Relaxed structures from a DFT study of a Si dangling bond (backed by three O) near the interface of SiO2 on Si0.5Ge0.5(001) strained to Si

They can include metastable forms and reference structures, such as a clean host or a free molecule. Learned potentials proposed many of the starting structures, and made any amorphous part.

A periodic cell (Ge44H5O69Si89, charge -1), relaxed in r2SCAN:
207
Lattice="10.8886 0 0 0 10.8886 0 0.5626 0.159 30.5215" pbc="T T T"
O 2.874 8.148 0.149
O 8.378 2.668 0.258
Si 4.391 4.154 0.623
Si 1.688 7.087 0.581
Si 3.935 9.319 0.621
Si 1.298 1.219 0.689
Si 9.127 9.114 0.737
Si 7.282 1.537 0.752
Si 9.454 3.781 0.831
Si 7.499 7.351 0.762
Si 2.796 5.399 1.869
Ge 5.619 8.231 1.944
Ge 5.719 2.801 2.036
Si 8.314 5.494 1.989
Ge 0.133 8.239 1.95
Si 2.802 10.874 1.994
Si 8.274 10.821 2.119
Ge 0.113 2.632 2.168
Ge 4.213 1.388 3.347
Ge 4.203 6.765 3.305
Si 1.533 4.083 3.393
Ge 9.714 6.795 3.42
Si 1.486 9.55 3.425
Si 7.022 4.156 3.465
Si 6.876 9.554 3.485
Ge 9.621 1.268 3.553
Si 2.874 8.176 4.74
Si 2.889 2.765 4.784
Ge 0.168 5.396 4.847
Ge 5.557 5.431 4.826
Si 8.307 8.192 4.789
Si 8.321 2.766 4.851
Ge 0.143 10.808 4.924
Ge 5.524 10.899 4.866
Ge 1.549 1.381 6.221
Ge 6.962 1.393 6.242
Si 4.195 4.083 6.234
Ge 1.568 6.815 6.212
Ge 6.976 6.823 6.219
Si 4.151 9.511 6.218
Si 9.662 4.067 6.257
Si 9.611 9.484 6.271
Si 2.869 5.421 7.64
Si 8.3 5.408 7.62
Ge 0.15 8.17 7.64
Ge 5.577 8.213 7.63
Si 2.837 10.853 7.628
Si 8.287 10.864 7.641
Ge 0.161 2.743 7.663
Ge 5.586 2.773 7.655
Ge 4.181 1.358 9.015
Ge 9.649 6.767 9.032
Si 1.51 9.527 9.049
Ge 9.633 1.349 9.064
Si 1.548 4.081 9.054
Si 6.985 4.095 9.06
Ge 4.204 6.809 9.058
Si 6.949 9.548 9.053
Si 2.888 2.745 10.447
Si 8.3 8.17 10.396
Ge 5.552 10.891 10.448
Si 8.306 2.755 10.472
Ge 5.603 5.418 10.473
Ge 11.034 5.382 10.455
Si 2.855 8.209 10.452
Ge 11.023 10.842 10.478
Ge 1.542 6.779 11.848
Si 9.596 9.479 11.821
Ge 1.562 1.357 11.855
Ge 6.916 1.402 11.877
Si 4.223 4.071 11.87
Si 9.664 4.066 11.887
Ge 7.008 6.815 11.871
Si 4.17 9.571 11.859
Ge 10.96 8.115 13.214
Ge 5.588 8.246 13.204
Si 8.22 10.803 13.178
Ge 11.071 2.728 13.268
Si 2.911 5.412 13.259
Si 8.343 5.415 13.29
Si 2.866 10.888 13.325
Ge 5.564 2.795 13.377
Ge 9.606 1.245 14.506
Ge 4.272 6.848 14.629
Si 1.46 9.442 14.559
Si 1.594 4.075 14.66
Si 7.023 4.148 14.749
Si 6.918 9.538 14.679
Ge 4.174 1.394 14.828
Ge 9.644 6.777 14.768
Si 10.936 10.718 15.866
Si 8.38 2.656 15.97
Si 2.805 8.166 15.971
Ge 11.13 5.38 16.103
Ge 5.822 5.711 16.129
Si 8.268 8.233 16.09
Si 3.025 2.993 16.225
Ge 5.619 10.886 16.184
O 1.084 0.889 16.568
Si 10.085 3.598 17.258
Si 7.32 1.165 17.427
Si 4.238 4.599 17.364
Si 1.833 6.58 17.402
Si 3.982 9.597 17.365
Si 9.445 9.749 17.38
Si 0.811 1.988 17.73
O 2.304 2.646 17.716
Ge 6.954 7.178 17.789
O 3.072 5.632 17.912
O 8.417 10.927 17.918
H 3.063 10.55 18.049
O 5.026 3.971 18.642
H 9.651 3.993 18.609
O 6.82 2.011 18.729
O 1.12 7.211 18.72
O 10.005 8.957 18.704
Si 5.344 8.55 18.898
O 11.237 1.173 19.047
Si 6.334 3.404 19.399
O 7.557 4.479 19.429
O 9.611 6.413 19.475
Si 10.652 7.671 19.466
Si 8.03 6.027 19.678
O 5.951 9.843 19.729
O 4.76 7.52 20.039
Si 10.957 1.215 20.642
O 5.866 3.104 20.896
O 9.365 1.161 20.996
O 11.065 8.137 20.952
O 0.703 2.599 21.149
Si 5.668 10.396 21.236
O 4.681 0.782 21.29
O 7.772 6.325 21.264
O 0.737 10.763 21.269
O 3.281 2.958 21.521
Si 4.572 7.656 21.653
Si 4.738 2.334 21.757
O 7.076 10.873 21.839
O 1.614 4.964 21.892
Si 10.975 9.426 21.936
O 3.049 7.26 22
Si 8.627 0.246 22.131
Si 1.802 3.346 22.066
O 4.96 9.184 22.052
O 9.392 9.71 22.171
O 5.533 6.648 22.457
Si 7.029 6.102 22.702
Si 2.341 6.066 22.838
O 7.011 4.537 23.142
O 5.24 2.511 23.283
O 0.833 9.141 23.319
O 8.753 0.986 23.55
O 1.515 2.82 23.559
O 3.493 5.227 23.61
O 1.354 6.672 23.942
O 7.685 6.961 23.901
Si 6.227 3.493 24.12
H 1.983 3.187 24.317
Si 0.698 8.047 24.52
O 10.023 7.71 24.692
Si 8.114 1.204 25.015
O 7.231 2.562 24.971
O 5.357 4.359 25.169
Si 3.934 5.12 25.156
Si 8.605 7.219 25.216
O 7.215 10.794 25.412
O 2.769 4.189 25.807
O 4.061 6.569 25.82
O 1.334 8.539 25.876
O 9.341 1.432 26.036
O 8.735 5.811 26.031
O 8.01 8.379 26.186
O 5.483 8.794 26.17
Si 6.897 9.542 26.41
O 0.767 2.702 26.658
Si 2.234 9.642 26.833
Si 4.522 7.692 26.912
Si 2.051 3.564 27.112
Si 10.179 2.227 27.16
O 9.37 3.604 27.502
Si 8.98 5.183 27.505
O 3.264 8.432 27.551
O 3.131 2.634 27.865
O 5.297 4.171 27.927
O 6.917 10.178 27.912
O 5.426 6.855 28.006
O 1.641 4.788 28.077
O 1.09 9.894 28.095
O 10.187 6.031 28.21
O 5.412 1.479 28.265
O 7.613 5.354 28.349
O 10.375 1.195 28.396
Si 4.583 2.837 28.526
Si 6.024 5.476 28.587
Si 6.173 0.239 28.985
Si 0.599 5.539 29.046
Si 11.038 10.735 29.057
O 9.874 9.767 29.695
O 1.41 6.718 29.796
O 5.122 10.229 29.835
H 7.75 7.273 29.857
O 7.267 0.913 29.969
O 4.432 3.139 30.118
O 10.936 4.466 30.121
H 2.436 2.263 30.202
O 5.75 5.404 30.2
O 0.905 0.316 30.428

A periodic cell (Ge44H5O69Si89, net moment 1 μB), relaxed in r2SCAN:
207
Lattice="10.8886 0 0 0 10.8886 0 0.5626 0.159 30.5215" pbc="T T T"
O 2.864 8.154 0.137
O 8.379 2.662 0.254
Si 4.397 4.143 0.629
Si 1.691 7.08 0.588
Si 3.935 9.316 0.627
Si 1.317 1.237 0.708
Si 7.282 1.538 0.764
Si 9.446 3.779 0.841
Si 7.498 7.346 0.761
Si 9.135 9.1 0.75
Si 2.799 5.39 1.869
Ge 5.619 8.225 1.945
Ge 5.719 2.796 2.048
Si 8.31 5.492 1.996
Ge 0.138 8.227 1.963
Si 2.81 10.874 2.003
Si 8.276 10.818 2.122
Ge 0.104 2.629 2.177
Ge 4.203 6.76 3.308
Ge 4.217 1.385 3.36
Si 1.533 4.079 3.396
Ge 9.711 6.788 3.429
Si 1.489 9.549 3.43
Si 7.02 4.156 3.473
Si 6.877 9.549 3.487
Ge 9.619 1.262 3.562
Si 2.875 8.172 4.743
Si 2.888 2.762 4.79
Ge 5.555 5.43 4.833
Si 8.305 8.188 4.796
Si 8.32 2.761 4.857
Ge 0.171 5.393 4.852
Ge 0.145 10.805 4.931
Ge 5.53 10.895 4.873
Ge 1.548 1.379 6.226
Ge 6.962 1.392 6.25
Si 4.194 4.081 6.239
Ge 1.568 6.814 6.216
Ge 6.973 6.821 6.225
Si 4.153 9.507 6.221
Si 9.663 4.064 6.26
Si 9.611 9.482 6.275
Si 2.869 5.42 7.644
Si 8.3 5.406 7.622
Ge 0.149 8.166 7.644
Ge 5.576 8.211 7.635
Si 2.838 10.851 7.63
Si 8.289 10.864 7.646
Ge 0.16 2.74 7.668
Ge 5.584 2.771 7.66
Ge 4.18 1.355 9.018
Ge 9.649 6.764 9.034
Ge 9.634 1.347 9.068
Si 1.547 4.08 9.057
Si 6.984 4.093 9.063
Ge 4.205 6.806 9.062
Si 1.51 9.526 9.05
Si 6.948 9.547 9.056
Si 2.888 2.744 10.449
Si 8.3 8.168 10.397
Si 8.306 2.753 10.475
Ge 5.604 5.417 10.476
Ge 11.033 5.381 10.457
Si 2.855 8.207 10.454
Ge 11.024 10.842 10.481
Ge 5.552 10.89 10.451
Ge 1.54 6.779 11.848
Si 9.596 9.479 11.821
Ge 1.562 1.357 11.858
Ge 6.914 1.402 11.878
Si 4.222 4.07 11.871
Si 9.664 4.065 11.888
Ge 7.008 6.815 11.872
Si 4.17 9.57 11.86
Ge 10.959 8.115 13.213
Ge 5.587 8.245 13.204
Si 8.219 10.804 13.177
Ge 11.07 2.727 13.269
Si 2.911 5.412 13.258
Si 8.343 5.415 13.29
Si 2.866 10.888 13.326
Ge 5.562 2.794 13.377
Ge 9.604 1.245 14.505
Ge 4.271 6.848 14.628
Si 1.459 9.441 14.558
Si 1.594 4.075 14.659
Si 7.022 4.147 14.747
Si 6.916 9.539 14.677
Ge 4.174 1.394 14.828
Ge 9.644 6.777 14.765
Si 10.936 10.719 15.864
Si 8.376 2.657 15.969
Si 2.805 8.166 15.969
Ge 11.131 5.383 16.098
Ge 5.82 5.709 16.125
Si 8.27 8.236 16.085
Si 3.026 2.994 16.223
Ge 5.619 10.885 16.184
O 1.085 0.889 16.566
Si 10.082 3.604 17.251
Si 7.319 1.164 17.426
Si 4.238 4.599 17.363
Si 1.834 6.578 17.398
Si 3.979 9.598 17.364
Si 9.444 9.751 17.376
Si 0.808 1.996 17.717
O 2.302 2.649 17.714
Ge 6.951 7.181 17.779
O 3.073 5.632 17.914
O 8.416 10.927 17.92
H 3.063 10.549 18.054
O 5.022 3.97 18.646
H 9.654 3.994 18.606
O 6.818 2.007 18.732
O 1.122 7.208 18.72
O 10.005 8.96 18.704
Si 5.344 8.551 18.893
O 11.228 1.185 19.038
Si 6.334 3.403 19.393
O 7.557 4.477 19.427
O 9.609 6.411 19.473
Si 10.65 7.667 19.453
Si 8.025 6.029 19.659
O 5.946 9.845 19.733
O 4.766 7.522 20.044
Si 10.944 1.227 20.626
O 5.87 3.107 20.897
O 11.06 8.133 20.947
O 9.354 1.171 20.991
O 0.692 2.602 21.154
O 7.76 6.333 21.247
Si 5.658 10.404 21.232
O 4.667 0.787 21.297
O 0.726 10.773 21.255
O 3.278 2.97 21.517
Si 4.735 2.342 21.749
Si 4.577 7.666 21.652
O 7.061 10.887 21.845
O 1.607 4.968 21.889
Si 10.957 9.436 21.9
O 3.05 7.273 22.008
Si 8.615 0.253 22.118
Si 1.798 3.348 22.056
O 4.954 9.194 22.06
O 9.377 9.714 22.156
O 5.531 6.662 22.476
Si 7.031 6.108 22.684
Si 2.34 6.069 22.821
O 7.013 4.548 23.141
O 5.228 2.526 23.283
O 0.811 9.158 23.299
O 8.751 0.979 23.547
O 1.524 2.829 23.559
O 3.483 5.24 23.614
O 1.341 6.675 23.93
O 7.713 6.965 23.879
Si 6.226 3.503 24.11
H 1.982 3.231 24.305
Si 0.676 8.046 24.461
O 10.027 7.743 24.758
Si 8.111 1.212 25.004
O 7.226 2.567 24.965
O 5.361 4.375 25.167
Si 3.935 5.12 25.151
Si 8.592 7.215 25.214
O 7.21 10.803 25.421
O 2.768 4.203 25.815
O 4.05 6.579 25.823
O 1.373 8.572 25.806
O 9.344 1.435 26.025
O 8.735 5.811 26.026
O 7.969 8.363 26.182
O 5.451 8.835 26.2
Si 6.897 9.557 26.419
O 0.786 2.678 26.662
Si 4.565 7.666 26.91
Si 2.152 9.429 26.944
Si 10.181 2.233 27.146
Si 2.061 3.559 27.117
O 9.387 3.61 27.491
Si 8.994 5.188 27.499
O 3.276 8.402 27.571
O 3.151 2.616 27.843
O 5.314 4.163 27.92
O 6.93 10.173 27.924
O 5.442 6.843 28.007
O 1.65 4.771 28.094
O 1.088 9.933 28.068
O 10.212 6.035 28.188
O 5.414 1.46 28.252
O 7.631 5.354 28.348
O 10.37 1.189 28.379
Si 4.6 2.829 28.522
Si 6.044 5.457 28.597
Si 6.178 0.234 28.998
Si 0.604 5.533 29.056
Si 11.025 10.765 29.083
O 9.907 9.754 29.695
O 1.421 6.727 29.779
O 5.111 10.218 29.82
H 7.758 7.279 29.852
O 7.265 0.912 29.977
O 4.448 3.131 30.108
O 10.922 4.472 30.123
H 2.449 2.296 30.228
O 5.759 5.395 30.2
O 0.963 0.326 30.392

A periodic cell (Ge44H5O69Si89, charge +1), relaxed in r2SCAN:
207
Lattice="10.8886 0 0 0 10.8886 0 0.5626 0.159 30.5215" pbc="T T T"
O 2.852 8.181 0.102
O 8.393 2.672 0.235
Si 4.403 4.138 0.631
Si 1.692 7.093 0.565
Si 3.939 9.326 0.627
Si 1.339 1.265 0.726
Si 7.293 1.553 0.764
Si 7.49 7.344 0.765
Si 9.131 9.089 0.772
Si 9.439 3.798 0.854
Si 2.793 5.39 1.847
Ge 5.612 8.227 1.946
Si 8.299 5.496 2.011
Ge 0.14 8.217 1.964
Si 2.82 10.881 2.008
Ge 5.724 2.799 2.053
Si 8.277 10.826 2.12
Ge 0.096 2.638 2.18
Ge 4.194 6.761 3.301
Ge 4.224 1.389 3.368
Si 1.532 4.087 3.392
Ge 9.709 6.787 3.437
Si 1.49 9.552 3.427
Si 7.013 4.159 3.486
Si 6.874 9.554 3.486
Ge 9.617 1.265 3.566
Si 2.872 8.174 4.743
Si 2.888 2.769 4.789
Ge 5.546 5.435 4.836
Si 8.303 8.195 4.797
Si 8.318 2.764 4.863
Ge 0.172 5.395 4.857
Ge 0.146 10.807 4.93
Ge 5.533 10.898 4.879
Ge 1.55 1.383 6.224
Si 4.19 4.084 6.243
Ge 1.568 6.818 6.22
Ge 6.97 6.826 6.223
Si 4.153 9.507 6.221
Ge 6.962 1.395 6.257
Si 9.664 4.065 6.263
Si 9.61 9.485 6.276
Si 2.867 5.424 7.648
Si 8.298 5.409 7.62
Ge 0.147 8.17 7.647
Ge 5.575 8.213 7.637
Si 2.839 10.854 7.628
Si 8.29 10.866 7.65
Ge 0.16 2.741 7.669
Ge 5.582 2.774 7.663
Ge 4.179 1.356 9.02
Ge 9.647 6.765 9.035
Ge 9.636 1.348 9.071
Si 1.546 4.081 9.058
Si 6.984 4.097 9.063
Ge 4.205 6.808 9.065
Si 1.51 9.53 9.05
Si 6.948 9.549 9.057
Si 8.299 8.17 10.398
Si 2.887 2.745 10.45
Si 8.306 2.756 10.475
Ge 5.604 5.42 10.478
Ge 11.032 5.382 10.457
Si 2.855 8.21 10.454
Ge 11.026 10.844 10.483
Ge 5.552 10.892 10.452
Ge 1.54 6.78 11.846
Si 9.596 9.48 11.821
Ge 1.562 1.359 11.861
Ge 6.915 1.405 11.877
Si 4.222 4.071 11.871
Si 9.664 4.066 11.889
Ge 7.008 6.817 11.874
Si 4.17 9.572 11.861
Ge 10.959 8.115 13.212
Ge 5.588 8.247 13.205
Si 8.219 10.806 13.176
Ge 11.07 2.729 13.272
Si 2.909 5.414 13.257
Si 8.343 5.417 13.291
Si 2.866 10.889 13.327
Ge 5.563 2.794 13.377
Ge 9.603 1.247 14.507
Ge 4.269 6.851 14.626
Si 1.458 9.441 14.556
Si 1.594 4.078 14.66
Si 7.023 4.146 14.746
Si 6.917 9.542 14.677
Ge 4.175 1.395 14.828
Ge 9.646 6.777 14.765
Si 10.937 10.719 15.862
Si 8.375 2.657 15.972
Si 2.803 8.166 15.969
Ge 11.131 5.384 16.102
Ge 5.817 5.707 16.12
Si 8.275 8.241 16.083
Si 3.028 2.995 16.223
Ge 5.619 10.887 16.186
O 1.091 0.887 16.561
Si 10.084 3.602 17.253
Si 7.32 1.163 17.429
Si 4.237 4.601 17.363
Si 1.836 6.579 17.4
Si 3.976 9.6 17.363
Si 9.446 9.754 17.38
Si 0.813 1.995 17.71
O 2.305 2.649 17.715
Ge 6.948 7.183 17.767
O 3.075 5.635 17.92
O 8.418 10.928 17.928
H 3.065 10.548 18.064
O 5.021 3.972 18.649
H 9.663 3.984 18.614
O 6.817 2.003 18.741
O 1.128 7.21 18.729
O 10.007 8.967 18.715
Si 5.343 8.549 18.886
O 0.351 1.177 19.035
Si 6.334 3.404 19.389
O 7.559 4.477 19.428
Si 10.651 7.667 19.448
O 9.611 6.412 19.476
Si 8.023 6.032 19.635
O 5.942 9.842 19.737
O 4.768 7.522 20.05
Si 10.941 1.223 20.613
O 5.87 3.116 20.899
O 9.351 1.159 20.977
O 11.058 8.127 20.956
O 0.679 2.597 21.157
O 7.747 6.347 21.227
Si 5.652 10.406 21.229
O 4.667 0.792 21.307
O 0.726 10.776 21.267
O 3.274 2.969 21.526
Si 4.579 7.674 21.65
Si 4.737 2.349 21.745
O 1.605 4.964 21.875
Si 10.947 9.44 21.886
O 7.055 10.882 21.854
Si 1.789 3.341 22.047
O 3.049 7.282 22.018
Si 8.608 0.254 22.106
O 4.944 9.202 22.068
O 9.374 9.714 22.171
O 5.528 6.676 22.495
Si 7.032 6.117 22.66
Si 2.345 6.059 22.796
O 7.023 4.563 23.139
O 5.224 2.545 23.287
O 0.792 9.153 23.31
O 8.749 0.989 23.536
O 1.51 2.842 23.56
O 3.479 5.242 23.612
O 1.333 6.65 23.923
O 7.74 6.975 23.851
Si 6.233 3.518 24.1
H 1.985 3.246 24.293
Si 0.644 8.006 24.409
O 10.035 7.738 24.845
Si 8.111 1.227 24.987
O 7.228 2.582 24.965
Si 3.94 5.119 25.139
O 5.375 4.403 25.163
Si 8.567 7.204 25.211
O 7.213 10.816 25.421
O 2.775 4.223 25.825
O 4.029 6.594 25.821
O 1.403 8.547 25.785
O 9.354 1.44 26.006
O 8.702 5.8 26.019
O 7.933 8.353 26.17
O 5.428 8.872 26.224
Si 6.902 9.579 26.421
O 0.811 2.667 26.659
Si 4.635 7.633 26.89
Si 10.195 2.236 27.119
Si 2.08 3.554 27.122
Si 1.909 8.929 27.202
O 9.416 3.613 27.481
Si 9.01 5.186 27.487
O 3.314 8.376 27.609
O 3.178 2.607 27.825
O 5.35 4.152 27.909
O 6.952 10.172 27.928
O 5.49 6.824 27.985
O 1.666 4.755 28.113
O 10.253 6.047 28.125
O 1.106 9.938 28.065
O 5.43 1.448 28.233
O 10.384 1.17 28.342
O 7.67 5.343 28.369
Si 4.627 2.821 28.515
Si 6.081 5.432 28.607
Si 6.195 0.235 29.004
Si 0.613 5.546 29.049
Si 11 10.797 29.128
O 1.44 6.797 29.686
O 9.932 9.737 29.693
H 7.768 7.289 29.848
O 5.117 10.216 29.805
O 7.282 0.923 29.968
O 4.472 3.126 30.095
O 10.91 4.543 30.143
H 2.46 2.326 30.241
O 5.766 5.393 30.195
O 1.012 0.344 30.363

A periodic cell (Ge44H5O69Si89, charge -1), relaxed in r2SCAN:
207
Lattice="10.8886 0 0 0 10.8886 0 0.5626 0.159 30.5215" pbc="T T T"
O 8.452 2.8 0.158
O 2.957 8.21 0.23
Si 1.351 1.176 0.609
Si 9.503 4.029 0.589
Si 7.378 1.662 0.678
Si 4.402 4.221 0.657
Si 1.806 7.116 0.704
Si 4.009 9.38 0.7
Si 7.521 7.386 0.808
Si 9.144 9.14 0.794
Ge 0.183 2.788 1.925
Si 2.835 0.035 2.025
Ge 5.786 2.86 2.008
Si 2.904 5.477 1.989
Si 8.359 5.539 2.004
Ge 0.184 8.283 1.98
Ge 5.683 8.298 2.004
Si 8.328 0.04 2.09
Ge 4.27 1.452 3.335
Ge 9.729 1.422 3.428
Si 1.569 4.112 3.367
Ge 4.296 6.841 3.387
Ge 9.755 6.843 3.434
Si 7.064 4.212 3.467
Si 1.524 9.603 3.453
Si 6.951 9.65 3.493
Si 2.931 2.813 4.776
Si 8.39 2.82 4.816
Ge 0.211 5.427 4.838
Si 2.917 8.235 4.774
Si 8.362 8.26 4.796
Ge 0.175 0.036 4.88
Ge 5.566 0.07 4.869
Ge 5.631 5.482 4.867
Ge 1.6 1.431 6.222
Ge 7.027 1.447 6.222
Si 4.236 4.132 6.235
Ge 1.609 6.847 6.213
Ge 7.041 6.884 6.238
Si 4.2 9.569 6.234
Si 9.666 9.571 6.248
Si 9.705 4.113 6.256
Ge 5.637 2.815 7.643
Si 2.908 5.46 7.649
Si 8.352 5.454 7.63
Ge 0.191 8.226 7.62
Ge 5.619 8.257 7.64
Si 2.877 10.9 7.638
Si 8.327 10.912 7.64
Ge 0.203 2.785 7.663
Ge 4.231 1.402 9.014
Ge 9.698 6.819 9.03
Ge 9.675 1.387 9.066
Si 1.586 4.118 9.061
Si 7.024 4.136 9.061
Ge 4.243 6.846 9.064
Si 1.551 9.562 9.05
Si 6.99 9.589 9.056
Si 2.927 2.776 10.449
Si 8.334 8.202 10.399
Si 8.339 2.786 10.475
Ge 5.635 5.447 10.478
Ge 11.069 5.42 10.457
Si 2.886 8.236 10.461
Ge 5.586 10.922 10.453
Ge 11.055 10.868 10.481
Si 9.629 9.503 11.827
Ge 1.598 1.382 11.855
Ge 6.95 1.427 11.882
Si 4.254 4.099 11.878
Si 9.697 4.095 11.887
Ge 1.573 6.803 11.86
Ge 7.041 6.84 11.874
Si 4.204 9.598 11.863
Ge 10.978 8.127 13.226
Ge 5.612 8.26 13.208
Si 8.251 10.822 13.184
Ge 11.099 2.744 13.268
Si 2.933 5.426 13.272
Si 8.368 5.432 13.296
Si 2.89 10.905 13.33
Ge 5.59 2.812 13.382
Ge 9.64 1.259 14.515
Ge 4.292 6.863 14.635
Si 1.48 9.456 14.562
Si 1.615 4.081 14.675
Si 6.948 9.545 14.678
Ge 4.197 1.41 14.831
Si 7.052 4.156 14.755
Ge 9.664 6.781 14.786
Si 10.951 10.715 15.879
Si 8.408 2.662 15.982
Si 2.814 8.172 15.975
Ge 11.144 5.371 16.124
Ge 5.828 5.703 16.127
Si 8.274 8.228 16.108
Si 3.03 2.984 16.247
Ge 5.645 10.893 16.171
O 1.096 0.87 16.606
Si 10.11 3.581 17.294
Si 3.997 9.618 17.343
Si 7.34 1.16 17.421
Si 4.243 4.597 17.369
Si 1.841 6.584 17.414
Si 9.457 9.738 17.395
O 2.317 2.63 17.742
Si 0.83 1.957 17.779
Ge 6.941 7.163 17.793
O 3.084 5.637 17.916
O 8.435 10.926 17.925
H 3.091 10.572 18.04
H 9.663 3.988 18.637
O 6.818 1.999 18.718
O 5.028 3.974 18.651
O 1.123 7.204 18.738
O 10.015 8.953 18.728
Si 5.314 8.534 18.877
O 0.389 1.116 19.095
Si 6.329 3.383 19.399
O 7.554 4.456 19.441
O 9.601 6.399 19.466
Si 10.648 7.652 19.479
Si 8.021 6.01 19.67
O 5.945 9.793 19.74
O 4.633 7.527 19.985
Si 10.944 1.136 20.683
O 5.851 3.05 20.886
O 9.342 1.077 20.993
O 11.043 8.08 20.984
O 0.671 2.516 21.214
Si 5.635 10.339 21.242
O 4.651 0.726 21.29
O 7.755 6.314 21.252
O 0.702 10.688 21.356
O 3.263 2.897 21.509
Si 4.486 7.614 21.604
Si 4.723 2.281 21.747
O 1.602 4.894 21.857
O 7.031 10.825 21.861
O 2.965 7.242 22
O 4.918 9.12 22.046
Si 10.913 9.346 21.991
Si 8.588 0.18 22.134
Si 1.795 3.284 22.079
O 9.324 9.629 22.172
O 5.445 6.547 22.327
Si 6.948 6.065 22.651
Si 2.284 6.012 22.813
O 6.972 4.507 23.112
O 5.225 2.464 23.273
O 0.683 9.029 23.421
O 8.733 0.917 23.551
O 1.55 2.793 23.59
O 3.461 5.224 23.596
O 1.228 6.544 23.896
O 7.51 6.975 23.859
Si 6.21 3.457 24.104
H 1.986 3.216 24.341
Si 0.531 7.857 24.543
O 9.867 7.521 24.752
O 7.224 2.529 24.947
Si 8.088 1.158 25.011
O 5.327 4.317 25.147
Si 3.915 5.094 25.136
Si 8.392 7.114 25.218
O 7.152 10.766 25.407
O 2.737 4.181 25.778
O 4.073 6.553 25.791
O 1.209 8.28 25.92
O 9.331 1.364 26.02
O 8.381 5.666 25.962
O 7.825 8.313 26.171
O 5.308 8.887 26.298
Si 6.794 9.546 26.437
O 0.737 2.733 26.672
Si 4.473 7.633 26.944
Si 10.162 2.189 27.141
Si 1.999 3.644 27.124
Si 8.892 5.112 27.424
O 9.278 3.522 27.461
Si 1.466 8.144 27.557
O 3.135 8.166 27.648
O 10.124 6.077 27.791
O 3.088 2.706 27.875
O 5.284 4.188 27.95
O 6.896 10.236 27.912
O 1.626 4.904 28.017
O 5.467 6.849 27.979
O 1.006 9.661 28.117
O 10.438 1.093 28.323
O 5.332 1.507 28.329
O 7.624 5.308 28.419
Si 4.528 2.89 28.57
Si 6.039 5.476 28.61
Si 0.651 6.045 28.718
Si 6.192 0.308 29.011
Si 11.025 10.641 29.055
O 9.832 9.753 29.728
O 7.329 1.033 29.905
O 10.694 4.969 29.867
H 7.783 7.324 29.896
O 5.209 10.277 29.911
H 2.551 2.06 30.044
O 1.627 6.611 29.981
O 4.372 3.233 30.157
O 5.74 5.466 30.216
O 0.965 0.229 30.374
